Relaxed structures from a DFT study of Mg substituting for Cu at the Σ5 (310)[001] symmetric tilt grain boundary in θ-CuAl2

They can include metastable forms and reference structures, such as a clean host or a free molecule. Learned potentials proposed many of the starting structures, and made any amorphous part.

A periodic cell (Al112Cu55Mg), relaxed in r2SCAN with the first 28 atoms held:
168
Lattice="9.5995 0 0 -2.3999 9.4891 0 0 0 26.7024" pbc="T T T"
Cu 1.197 1.057 0
Cu 3.603 1.057 0
Cu 5.996 1.057 0
Cu 8.403 1.057 0
Al 0 3.394 0
Al 4.8 3.394 0
Al 2.4 5.23 0
Al 7.2 5.23 0
Al 0 6.384 0
Al 4.8 6.384 0
Al 2.4 8.301 0
Al 7.2 8.301 0
Al 0 8.804 1.514
Al 4.8 8.804 1.514
Al 2.4 2.554 1.641
Al 7.2 2.554 1.641
Cu -1.173 4.744 1.987
Cu 1.174 4.744 1.987
Cu 3.627 4.744 1.987
Cu 5.973 4.744 1.987
Cu -1.173 4.744 24.716
Cu 1.174 4.744 24.716
Cu 3.627 4.744 24.716
Cu 5.973 4.744 24.716
Al 2.4 2.554 25.062
Al 7.2 2.554 25.062
Al 0 8.804 25.188
Al 4.8 8.804 25.188
Al 0.001 0.725 2.24
Al 4.8 0.728 2.24
Al 2.398 6.946 2.27
Al 7.199 6.945 2.27
Al -0.004 3.112 3.507
Al 4.797 3.115 3.51
Al -0.002 6.302 3.613
Al 4.796 6.303 3.607
Cu -1.199 8.559 3.781
Cu 1.192 8.562 3.783
Cu 3.601 8.56 3.778
Cu 5.993 8.56 3.784
Al 2.4 1.302 4.069
Al 7.197 1.303 4.068
Al 2.397 4.494 4.208
Al 7.198 4.494 4.209
Al 4.793 0.593 5.447
Al 2.381 6.932 5.362
Al 7.192 6.932 5.367
Al -0.003 0.593 5.45
Cu 1.195 2.828 5.716
Cu 3.592 2.825 5.723
Cu 5.993 2.829 5.721
Cu 8.392 2.826 5.718
Al -0.016 5.07 5.989
Al 4.783 5.067 5.984
Al -0.014 8.279 6.042
Al 4.785 8.278 6.033
Al 2.392 1.194 7.276
Al 7.179 1.199 7.269
Al 2.382 4.402 7.329
Al 7.181 4.399 7.334
Cu -1.221 6.643 7.611
Cu 1.171 6.643 7.607
Cu 3.57 6.64 7.582
Cu 5.981 6.636 7.588
Al 2.355 8.891 7.849
Al -0.007 2.549 7.939
Al 7.206 8.885 7.855
Al 4.787 2.542 7.957
Al -0.048 4.961 9.129
Al 4.756 4.974 9.113
Al 4.785 8.266 9.071
Al -0.024 8.175 9.254
Cu 1.2 0.937 9.527
Cu 3.577 0.922 9.549
Cu 5.966 0.921 9.542
Cu 8.372 0.932 9.516
Al 2.376 3.177 9.718
Al 7.155 3.17 9.715
Al 2.312 6.303 9.801
Al 7.164 6.359 9.829
Al -0.029 2.491 11.025
Al 7.232 8.806 11.015
Al 4.775 2.513 11.137
Al 2.313 8.734 11.081
Cu 5.976 4.74 11.339
Cu 8.347 4.676 11.348
Al 4.487 6.956 11.329
Cu 1.164 4.692 11.399
Cu 3.517 4.662 11.373
Al -0.063 6.915 11.655
Al 2.37 0.694 11.847
Al 7.131 0.676 11.795
Al 6.817 3.103 13.346
Al -0.077 1.135 13.355
Al 4.755 1.081 13.354
Al 2.62 3.171 13.357
Al -0.071 3.886 13.355
Al 4.791 5.175 13.353
Al 7.465 5.84 13.355
Al 2.188 6.059 13.35
Mg 5.931 8.076 13.354
Cu 3.524 8.341 13.353
Cu -1.258 8.395 13.354
Cu 1.131 8.379 13.353
Al 2.369 0.691 14.862
Al 7.128 0.674 14.912
Al -0.064 6.915 15.051
Cu 1.164 4.694 15.308
Cu 3.516 4.663 15.333
Cu 5.976 4.738 15.365
Cu 8.347 4.678 15.362
Al 4.483 6.953 15.377
Al 4.774 2.513 15.568
Al 2.311 8.735 15.628
Al -0.029 2.493 15.684
Al 7.23 8.806 15.694
Al 2.31 6.301 16.907
Al 7.161 6.356 16.878
Al 2.374 3.175 16.989
Al 7.151 3.169 16.994
Cu 1.198 0.936 17.177
Cu 3.576 0.922 17.159
Cu 5.965 0.919 17.161
Cu 8.37 0.933 17.191
Al -0.02 8.176 17.453
Al -0.049 4.96 17.58
Al 4.755 4.974 17.593
Al 4.789 8.267 17.632
Al 4.787 2.542 18.747
Al -0.008 2.547 18.766
Al 2.353 8.89 18.855
Al 7.203 8.884 18.852
Cu -1.222 6.643 19.096
Cu 1.171 6.641 19.099
Cu 3.57 6.642 19.124
Cu 5.98 6.635 19.117
Al 2.391 1.193 19.429
Al 7.176 1.198 19.437
Al 2.384 4.401 19.373
Al 7.183 4.4 19.372
Al -0.018 5.069 20.716
Al 4.781 5.067 20.721
Al -0.012 8.279 20.662
Al 4.785 8.277 20.672
Cu 1.195 2.827 20.987
Cu 3.592 2.825 20.98
Cu 5.992 2.829 20.982
Cu 8.391 2.824 20.986
Al 0 0.594 21.253
Al 4.794 0.593 21.256
Al 2.378 6.931 21.343
Al 7.191 6.931 21.339
Al 2.396 4.494 22.494
Al 7.198 4.494 22.493
Al 2.396 1.302 22.634
Al 7.194 1.301 22.635
Cu -1.198 8.558 22.921
Cu 1.193 8.562 22.923
Cu 3.602 8.559 22.924
Cu 5.994 8.56 22.922
Al 0.002 6.303 23.088
Al 4.8 6.303 23.094
Al -0.003 3.114 23.196
Al 4.797 3.118 23.192
Al 2.397 6.945 24.434
Al 7.199 6.944 24.433
Al 0.003 0.723 24.462
Al 4.802 0.725 24.462

A periodic cell (Al112Cu55Mg), relaxed in r2SCAN with the first 28 atoms held:
168
Lattice="9.5995 0 0 -2.3999 9.4891 0 0 0 26.7024" pbc="T T T"
Cu 1.197 1.057 0
Cu 3.603 1.057 0
Cu 5.996 1.057 0
Cu 8.403 1.057 0
Al 0 3.394 0
Al 4.8 3.394 0
Al 2.4 5.23 0
Al 7.2 5.23 0
Al 0 6.384 0
Al 4.8 6.384 0
Al 2.4 8.301 0
Al 7.2 8.301 0
Al 0 8.804 1.514
Al 4.8 8.804 1.514
Al 2.4 2.554 1.641
Al 7.2 2.554 1.641
Cu -1.173 4.744 1.987
Cu 1.174 4.744 1.987
Cu 3.627 4.744 1.987
Cu 5.973 4.744 1.987
Cu -1.173 4.744 24.716
Cu 1.174 4.744 24.716
Cu 3.627 4.744 24.716
Cu 5.973 4.744 24.716
Al 2.4 2.554 25.062
Al 7.2 2.554 25.062
Al 0 8.804 25.188
Al 4.8 8.804 25.188
Al -0.006 0.732 2.238
Al 4.795 0.738 2.238
Al 7.186 6.949 2.269
Al 2.389 6.95 2.268
Al -0.025 3.113 3.51
Al 4.781 3.117 3.517
Al -0.016 6.314 3.599
Al 4.787 6.31 3.608
Cu -1.22 8.566 3.781
Cu 1.172 8.579 3.772
Cu 3.582 8.568 3.781
Cu 5.973 8.573 3.777
Al 2.374 1.313 4.074
Al 7.173 1.315 4.071
Al 2.381 4.496 4.209
Al 7.179 4.497 4.209
Al 2.345 6.947 5.344
Al -0.033 0.607 5.448
Al 7.138 6.944 5.358
Al 4.771 0.603 5.453
Cu 1.161 2.836 5.712
Cu 3.563 2.834 5.738
Cu 5.963 2.837 5.731
Cu 8.354 2.833 5.731
Al -0.078 5.077 5.973
Al 4.74 5.083 5.987
Al -0.059 8.319 6.025
Al 4.746 8.303 6.034
Al 2.357 1.217 7.3
Al 7.156 1.198 7.293
Al 2.327 4.43 7.311
Al 7.122 4.419 7.348
Cu 1.1 6.68 7.529
Cu -1.296 6.686 7.581
Cu 3.518 6.663 7.584
Cu 5.915 6.673 7.592
Al -0.044 2.529 7.947
Al 2.334 8.902 7.872
Al 7.128 8.914 7.863
Al 4.759 2.556 7.976
Al -0.157 4.986 9.013
Al 4.726 5.016 9.12
Al -0.088 8.184 9.237
Al 4.725 8.203 9.216
Cu 1.153 0.917 9.564
Cu 3.548 0.912 9.567
Cu 5.967 0.927 9.555
Cu 8.356 0.94 9.562
Al 2.33 3.16 9.665
Al 7.134 3.207 9.746
Al 2.228 6.449 9.703
Al 7.118 6.368 9.82
Al 4.77 2.501 11.046
Al -0.055 2.547 11.114
Cu 1.061 4.775 11.09
Al 2.412 8.752 11.118
Al 7.231 8.763 11.111
Cu 8.285 4.749 11.398
Cu 5.904 4.767 11.39
Mg 3.362 4.861 11.683
Al 0.039 6.971 11.695
Al 4.999 7.092 11.664
Al 7.234 0.7 11.847
Al 2.416 0.765 11.866
Al 0.205 4.526 13.294
Al 0.089 1.171 13.371
Al 4.859 1.15 13.398
Al 7.55 3.075 13.428
Al 5.002 3.821 13.442
Al 7.185 6.075 13.378
Cu -1.169 8.419 13.358
Cu 3.655 8.438 13.354
Cu 1.219 8.494 13.363
Cu 6.061 8.453 13.396
Al 2.404 3.006 13.791
Al 2.38 6.355 13.864
Al 7.27 0.659 14.913
Al 2.424 0.574 14.965
Al 4.904 6.937 15.036
Al -0.049 6.958 15.052
Cu -1.183 4.72 15.32
Cu 3.646 4.725 15.32
Cu 1.247 4.727 15.437
Cu 6.071 4.735 15.375
Al 0.018 2.525 15.626
Al 2.443 8.746 15.63
Al 7.22 8.747 15.643
Al 4.82 2.507 15.742
Al 2.438 6.36 16.899
Al 7.23 6.351 16.899
Al 2.425 3.149 16.992
Al 7.24 3.177 16.999
Cu 1.22 0.908 17.189
Cu 3.619 0.884 17.201
Cu 6.038 0.904 17.173
Cu 8.423 0.918 17.186
Al 0.018 8.162 17.479
Al 4.831 8.167 17.461
Al 0.014 4.981 17.605
Al 4.833 4.975 17.589
Al 0.021 2.542 18.757
Al 4.826 2.535 18.758
Al 7.213 8.869 18.846
Al 2.429 8.867 18.852
Cu -1.18 6.639 19.114
Cu 1.22 6.64 19.117
Cu 3.623 6.633 19.1
Cu 6.019 6.638 19.116
Al 2.417 1.177 19.443
Al 7.224 1.183 19.437
Al 2.418 4.395 19.369
Al 7.222 4.399 19.379
Al 0.016 5.061 20.72
Al 4.815 5.063 20.719
Al 0.017 8.271 20.672
Al 4.817 8.272 20.666
Cu 1.22 2.819 20.988
Cu 3.617 2.82 20.979
Cu 6.02 2.819 20.988
Cu 8.418 2.822 20.985
Al 0.017 0.586 21.254
Al 4.82 0.587 21.252
Al 2.417 6.924 21.34
Al 7.214 6.927 21.343
Al 2.414 4.488 22.494
Al 7.213 4.489 22.495
Al 2.417 1.296 22.634
Al 7.217 1.297 22.637
Cu -1.183 8.558 22.92
Cu 1.209 8.555 22.928
Cu 3.618 8.557 22.918
Cu 6.009 8.555 22.928
Al 0.007 6.301 23.092
Al 4.809 6.3 23.09
Al 0.011 3.113 23.196
Al 4.809 3.112 23.195
Al 2.409 6.943 24.435
Al 7.209 6.944 24.435
Al 0.006 0.723 24.462
Al 4.807 0.723 24.462

A periodic cell (Al112Cu55Mg), relaxed in r2SCAN with the first 28 atoms held:
168
Lattice="9.5995 0 0 -2.3999 9.4891 0 0 0 26.7024" pbc="T T T"
Cu 1.197 1.057 0
Cu 3.603 1.057 0
Cu 5.996 1.057 0
Cu 8.403 1.057 0
Al 0 3.394 0
Al 4.8 3.394 0
Al 2.4 5.23 0
Al 7.2 5.23 0
Al 0 6.384 0
Al 4.8 6.384 0
Al 2.4 8.301 0
Al 7.2 8.301 0
Al 0 8.804 1.514
Al 4.8 8.804 1.514
Al 2.4 2.554 1.641
Al 7.2 2.554 1.641
Cu -1.173 4.744 1.987
Cu 1.174 4.744 1.987
Cu 3.627 4.744 1.987
Cu 5.973 4.744 1.987
Cu -1.173 4.744 24.716
Cu 1.174 4.744 24.716
Cu 3.627 4.744 24.716
Cu 5.973 4.744 24.716
Al 2.4 2.554 25.062
Al 7.2 2.554 25.062
Al 0 8.804 25.188
Al 4.8 8.804 25.188
Al 0 0.73 2.24
Al 4.801 0.732 2.24
Al 2.403 6.95 2.27
Al 7.202 6.947 2.271
Al -0.008 3.112 3.508
Al 4.803 3.115 3.514
Al -0.002 6.31 3.603
Al 4.8 6.309 3.606
Cu -1.195 8.564 3.784
Cu 1.196 8.57 3.785
Cu 3.604 8.566 3.785
Cu 5.998 8.564 3.779
Al 2.405 1.308 4.069
Al 7.205 1.305 4.075
Al 2.398 4.494 4.201
Al 7.2 4.495 4.209
Al 2.39 6.944 5.357
Al 7.192 6.939 5.368
Al -0.001 0.594 5.455
Al 4.801 0.592 5.469
Cu 1.195 2.823 5.704
Cu 3.603 2.825 5.729
Cu 6.001 2.828 5.727
Cu 8.395 2.832 5.735
Al -0.032 5.088 5.974
Al 4.811 5.081 5.98
Al -0.01 8.303 6.043
Al 4.803 8.286 6.034
Al 2.384 4.504 7.168
Al 2.398 1.207 7.306
Al 7.191 1.182 7.281
Al 7.182 4.414 7.339
Cu 5.986 6.648 7.596
Cu -1.215 6.656 7.608
Cu 1.183 6.686 7.587
Cu 3.597 6.667 7.586
Al -0.009 2.544 7.949
Al 2.385 8.897 7.901
Al 7.184 8.885 7.873
Al 4.806 2.551 7.975
Al -0.028 4.998 9.117
Al 4.785 5.004 9.174
Al -0.018 8.165 9.228
Al 4.784 8.133 9.27
Cu 5.994 0.882 9.548
Cu 8.369 0.905 9.537
Al 2.356 3.304 9.456
Cu 1.177 0.913 9.569
Cu 3.574 0.994 9.631
Al 7.19 3.215 9.693
Al 2.418 6.303 9.786
Al 7.164 6.311 9.823
Al -0.118 2.552 10.984
Al 4.982 2.539 11.056
Al 2.478 8.666 11.084
Al 7.021 8.667 11.066
Cu 1.255 4.763 11.269
Cu 5.965 4.735 11.383
Cu 8.345 4.707 11.423
Al 2.348 0.009 11.631
Al -0.01 6.815 11.684
Al 4.7 6.823 11.737
Al 7.154 0.735 11.88
Mg 2.457 2.657 12.006
Al 4.511 4.285 13.225
Al 0.116 1.127 13.323
Al 7.101 3.17 13.34
Al 0.168 3.987 13.323
Al 7.115 6.054 13.329
Cu 5.941 8.446 13.336
Al 4.622 1.126 13.359
Al 2.313 5.994 13.357
Cu -1.285 8.271 13.366
Cu 1.19 8.279 13.38
Cu 3.561 8.407 13.352
Al 2.4 2.771 14.598
Al 7.162 0.71 14.836
Al 2.358 0.21 15.002
Al -0.058 6.852 15.045
Al 4.784 6.932 14.996
Cu 5.976 4.72 15.249
Cu 8.331 4.682 15.252
Cu 1.158 4.739 15.438
Cu 3.557 4.777 15.419
Al 4.878 2.535 15.639
Al 2.44 8.709 15.624
Al 7.073 8.711 15.622
Al -0.121 2.504 15.674
Al 7.161 6.32 16.855
Al 2.365 6.367 16.93
Al 7.161 3.204 16.982
Cu 1.169 0.909 17.155
Cu 3.569 0.927 17.15
Cu 5.976 0.914 17.151
Cu 8.355 0.906 17.165
Al 2.364 3.231 17.199
Al -0.024 8.164 17.458
Al 4.769 8.167 17.456
Al -0.062 4.979 17.6
Al 4.789 4.992 17.587
Al 4.792 2.541 18.746
Al -0.032 2.527 18.759
Al 2.373 8.886 18.828
Al 7.162 8.875 18.832
Cu -1.23 6.65 19.084
Cu 5.973 6.641 19.095
Cu 1.166 6.664 19.126
Cu 3.58 6.664 19.122
Al 2.381 1.187 19.427
Al 7.175 1.184 19.422
Al 7.178 4.403 19.357
Al 2.381 4.474 19.486
Al -0.043 5.077 20.723
Al 4.798 5.078 20.724
Al -0.02 8.285 20.666
Al 4.791 8.285 20.662
Cu 1.187 2.825 20.988
Cu 3.592 2.823 20.982
Cu 5.991 2.828 20.979
Cu 8.384 2.825 20.976
Al -0.006 0.588 21.242
Al 4.794 0.593 21.248
Al 2.383 6.939 21.348
Al 7.183 6.93 21.331
Al 2.397 4.49 22.501
Al 7.197 4.494 22.495
Al 2.392 1.301 22.632
Al 7.196 1.302 22.632
Cu -1.199 8.559 22.916
Cu 1.193 8.564 22.927
Cu 3.601 8.562 22.919
Cu 5.992 8.561 22.922
Al -0.003 6.306 23.094
Al 4.803 6.306 23.096
Al -0.009 3.115 23.194
Al 4.798 3.117 23.192
Al 2.399 6.946 24.434
Al 7.198 6.946 24.433
Al 0.001 0.725 24.459
Al 4.801 0.727 24.463

A slab (Al112Cu55Mg), relaxed in r2SCAN with the first 28 atoms held:
168
Lattice="9.5995 0 0 -2.3999 9.4891 0 0 0 38.23" pbc="T T F"
Cu -1.171 4.779 16.171
Cu 1.175 4.779 16.171
Cu 3.628 4.779 16.171
Cu 5.974 4.779 16.171
Al 2.402 2.585 16.505
Al 7.201 2.585 16.505
Al 0.002 8.845 16.641
Al 4.801 8.845 16.641
Al 0.002 6.408 18.136
Al 4.801 6.408 18.136
Cu 1.198 1.093 18.152
Cu 3.605 1.093 18.152
Cu 5.998 1.093 18.152
Cu 8.405 1.093 18.152
Al 0.002 3.423 18.158
Al 4.801 3.423 18.158
Al 2.402 5.254 18.166
Al 7.201 5.254 18.166
Al 2.402 8.339 18.163
Al 7.201 8.339 18.163
Al 0.002 8.835 19.67
Al 4.801 8.835 19.67
Al 2.402 2.576 19.808
Al 7.201 2.576 19.808
Cu -1.171 4.767 20.154
Cu 1.176 4.767 20.154
Cu 3.628 4.767 20.154
Cu 5.975 4.767 20.154
Al 2.407 0.14 6.516
Al 7.206 0.141 6.516
Al 0.004 6.915 6.587
Al 4.803 6.916 6.587
Cu -1.182 4.747 6.789
Cu 1.198 4.748 6.788
Cu 3.617 4.747 6.789
Cu 5.997 4.749 6.787
Al 2.409 8.761 7.138
Al 7.208 8.761 7.138
Al 0.008 2.616 7.182
Al 4.807 2.616 7.182
Al 2.406 3.213 8.346
Al 7.205 3.213 8.345
Al 2.409 6.34 8.286
Al 7.209 6.341 8.286
Cu 1.211 0.977 8.627
Cu 3.601 0.977 8.626
Cu 6.01 0.977 8.627
Cu 8.401 0.977 8.626
Al 0.012 5.064 9.02
Al 4.812 5.064 9.02
Al 0.008 8.246 8.974
Al 4.807 8.246 8.974
Al 0.001 2.602 10.165
Al 4.801 2.602 10.165
Al 2.407 8.93 10.276
Al 7.207 8.93 10.275
Cu -1.193 6.697 10.545
Cu 1.214 6.697 10.547
Cu 3.607 6.697 10.546
Cu 6.013 6.697 10.546
Al 2.409 4.45 10.757
Al 7.209 4.45 10.756
Al 2.403 1.224 10.879
Al 7.203 1.224 10.879
Al 0.004 5.126 12.141
Al 4.804 5.127 12.142
Al 0.006 8.323 12.114
Al 4.806 8.323 12.115
Cu 1.204 2.885 12.399
Cu 3.6 2.885 12.402
Cu 6.003 2.885 12.399
Cu 8.4 2.885 12.402
Al 0.003 0.637 12.688
Al 4.803 0.637 12.689
Al 2.409 6.974 12.777
Al 7.209 6.974 12.777
Al 2.399 4.539 13.942
Al 7.199 4.539 13.943
Al 2.401 1.35 14.065
Al 7.202 1.351 14.065
Cu -1.194 8.601 14.369
Cu 1.2 8.599 14.367
Cu 3.605 8.601 14.37
Cu 5.999 8.6 14.367
Al 0.001 6.338 14.538
Al 4.801 6.338 14.539
Al 0.002 3.155 14.626
Al 4.801 3.155 14.627
Al -0.002 0.77 15.908
Al 4.798 0.77 15.908
Al 2.401 6.984 15.892
Al 7.2 6.984 15.892
Al 0.001 0.749 20.406
Al 4.799 0.751 20.407
Al 2.4 6.972 20.434
Al 7.2 6.972 20.434
Al 0.003 3.138 21.678
Al 4.804 3.14 21.679
Al 0.003 6.32 21.793
Al 4.802 6.321 21.793
Cu -1.194 8.58 21.954
Cu 1.198 8.582 21.955
Cu 3.606 8.581 21.952
Cu 5.999 8.583 21.956
Al 2.403 1.329 22.244
Al 7.203 1.328 22.246
Al 2.401 4.531 22.381
Al 7.199 4.532 22.383
Al 0.004 0.617 23.633
Al 4.804 0.619 23.625
Al 2.408 6.956 23.563
Al 7.205 6.958 23.568
Cu 1.206 2.859 23.891
Cu 3.604 2.864 23.899
Cu 6.005 2.862 23.894
Cu 8.403 2.863 23.898
Al 0.006 5.107 24.188
Al 4.809 5.11 24.188
Al 0.004 8.301 24.218
Al 4.803 8.297 24.218
Al 2.404 1.22 25.437
Al 7.206 1.217 25.433
Al 2.406 4.427 25.534
Al 7.205 4.427 25.537
Cu -1.191 6.679 25.814
Cu 1.21 6.678 25.806
Cu 3.613 6.674 25.812
Cu 6.01 6.679 25.823
Al 2.405 8.915 26.043
Al 0.008 2.596 26.124
Al 4.806 2.607 26.126
Al 7.205 8.917 26.054
Al 0.021 5.016 27.326
Al 4.829 5.02 27.351
Al 0.007 8.231 27.446
Al 4.809 8.226 27.467
Cu 1.208 0.974 27.684
Cu 3.604 0.975 27.674
Cu 6.008 0.98 27.659
Cu 8.405 0.971 27.682
Al 2.412 3.208 27.938
Al 7.209 3.207 27.939
Al 2.418 6.379 28.041
Al 7.213 6.405 28.071
Al 2.416 8.825 29.183
Al 0.011 2.519 29.268
Al 4.817 2.516 29.256
Al 7.189 8.856 29.268
Cu -1.171 4.738 29.553
Cu 3.631 4.741 29.589
Cu 1.221 4.757 29.565
Cu 6.02 4.75 29.607
Al 0.005 6.991 29.849
Al 2.434 0.633 29.924
Al 7.212 0.574 29.914
Al 4.846 6.989 29.903
Al 2.405 6.372 31.037
Al 7.279 3.012 31.07
Al 2.447 3.093 31.091
Al 7.27 6.32 31.073
Cu -1.234 8.508 31.428
Cu 1.208 8.53 31.415
Cu 3.579 8.481 31.396
Al 4.962 1.173 31.65
Al 0.389 1.336 31.701
Al 4.871 3.882 31.713
Al 0.035 4.039 31.703
Mg 5.937 8.562 32.273

A slab (Al112Cu55Mg), relaxed in r2SCAN with the first 28 atoms held:
168
Lattice="9.5995 0 0 -2.3999 9.4891 0 0 0 38.23" pbc="T T F"
Cu -1.171 4.779 16.171
Cu 1.175 4.779 16.171
Cu 3.628 4.779 16.171
Cu 5.974 4.779 16.171
Al 2.402 2.585 16.505
Al 7.201 2.585 16.505
Al 0.002 8.845 16.641
Al 4.801 8.845 16.641
Al 0.002 6.408 18.136
Al 4.801 6.408 18.136
Cu 1.198 1.093 18.152
Cu 3.605 1.093 18.152
Cu 5.998 1.093 18.152
Cu 8.405 1.093 18.152
Al 0.002 3.423 18.158
Al 4.801 3.423 18.158
Al 2.402 5.254 18.166
Al 7.201 5.254 18.166
Al 2.402 8.339 18.163
Al 7.201 8.339 18.163
Al 0.002 8.835 19.67
Al 4.801 8.835 19.67
Al 2.402 2.576 19.808
Al 7.201 2.576 19.808
Cu -1.171 4.767 20.154
Cu 1.176 4.767 20.154
Cu 3.628 4.767 20.154
Cu 5.975 4.767 20.154
Mg 7.193 6.633 5.343
Al 2.422 0.174 6.516
Al 7.202 0.165 6.51
Al 0.149 6.916 6.624
Al 4.642 6.912 6.633
Cu -1.171 4.767 6.732
Cu 5.98 4.766 6.738
Cu 1.211 4.691 6.814
Cu 3.601 4.684 6.818
Al 4.812 2.577 7.149
Al 2.413 8.768 7.145
Al 0.002 2.589 7.15
Al 7.213 8.804 7.192
Al 7.204 3.23 8.314
Al 2.406 6.315 8.297
Al 7.21 6.342 8.322
Al 2.407 3.177 8.381
Cu 1.214 0.975 8.632
Cu 3.612 0.971 8.649
Cu 6.01 0.988 8.643
Cu 8.396 0.99 8.628
Al -0.008 5.064 9.004
Al 4.831 5.061 9.006
Al 0.007 8.253 8.984
Al 4.815 8.264 8.984
Al 0.005 2.611 10.16
Al 4.799 2.61 10.168
Al 2.413 8.931 10.29
Al 7.208 8.934 10.291
Cu 1.214 6.69 10.537
Cu 3.611 6.69 10.531
Cu -1.189 6.699 10.557
Cu 6.012 6.7 10.555
Al 7.21 4.452 10.747
Al 2.409 4.451 10.776
Al 2.404 1.232 10.887
Al 7.205 1.223 10.887
Al 0.009 8.324 12.118
Al 4.804 8.321 12.119
Al 0.005 5.132 12.155
Al 4.806 5.131 12.15
Cu 1.201 2.886 12.403
Cu 3.604 2.887 12.408
Cu 6.003 2.89 12.395
Cu 8.399 2.892 12.395
Al 0 0.642 12.694
Al 4.804 0.639 12.698
Al 2.41 6.976 12.775
Al 7.208 6.974 12.783
Al 2.4 4.543 13.94
Al 7.198 4.543 13.943
Al 2.4 1.352 14.064
Al 7.199 1.351 14.057
Cu -1.196 8.604 14.37
Cu 1.197 8.6 14.368
Cu 3.606 8.602 14.37
Cu 5.999 8.604 14.37
Al -0.001 6.341 14.543
Al 4.802 6.341 14.543
Al 0.001 3.159 14.624
Al 4.804 3.158 14.627
Al 0 0.773 15.909
Al 4.798 0.771 15.907
Al 2.4 6.983 15.893
Al 7.199 6.984 15.892
Al 0.002 0.747 20.407
Al 4.801 0.748 20.404
Al 2.402 6.971 20.432
Al 7.199 6.973 20.434
Al 0.005 3.138 21.676
Al 4.806 3.137 21.675
Al 0.002 6.321 21.79
Al 4.802 6.322 21.79
Cu -1.195 8.579 21.959
Cu 1.199 8.582 21.953
Cu 3.606 8.581 21.953
Cu 6 8.582 21.962
Al 2.401 1.327 22.24
Al 7.204 1.329 22.243
Al 2.4 4.53 22.379
Al 7.202 4.533 22.382
Al 0.005 0.617 23.637
Al 4.804 0.618 23.625
Al 2.407 6.955 23.56
Al 7.209 6.954 23.572
Cu 1.207 2.861 23.89
Cu 3.604 2.863 23.891
Cu 6.007 2.863 23.892
Cu 8.403 2.864 23.894
Al 0.004 5.109 24.181
Al 4.81 5.109 24.182
Al 0.004 8.293 24.217
Al 4.801 8.294 24.219
Al 2.405 1.221 25.426
Al 7.204 1.22 25.429
Al 2.407 4.426 25.529
Al 7.207 4.42 25.545
Cu -1.188 6.671 25.827
Cu 1.21 6.671 25.806
Cu 3.609 6.671 25.803
Cu 6.01 6.67 25.82
Al 2.401 8.913 26.038
Al 0.008 2.596 26.12
Al 4.807 2.607 26.121
Al 7.209 8.908 26.056
Al 0.017 5.007 27.34
Al 4.81 5.02 27.35
Al 4.798 8.238 27.429
Al 0.018 8.227 27.455
Cu 1.209 0.971 27.672
Cu 3.597 0.978 27.651
Cu 6.004 0.98 27.658
Cu 8.403 0.968 27.667
Al 2.403 3.21 27.935
Al 7.202 3.201 27.949
Al 2.414 6.384 28.045
Al 7.207 6.377 28.06
Al 0.013 2.54 29.22
Al 4.799 2.514 29.243
Al 2.398 8.833 29.176
Al 7.18 8.843 29.243
Cu -1.194 4.733 29.586
Cu 3.606 4.73 29.581
Cu 1.2 4.769 29.579
Cu 5.997 4.75 29.617
Al 4.803 7.01 29.84
Al 2.408 0.62 29.926
Al 7.216 0.558 29.904
Al -0.003 6.993 29.875
Al 2.412 6.389 31.021
Al 7.18 6.458 30.969
Al 7.226 2.987 31.065
Al 2.4 3.05 31.073
Cu -1.266 8.533 31.409
Cu 1.202 8.524 31.434
Cu 3.597 8.5 31.375
Al 0.086 1.204 31.593
Al 4.852 1.177 31.613
Al 0.005 3.919 31.689
Al 4.819 3.865 31.697
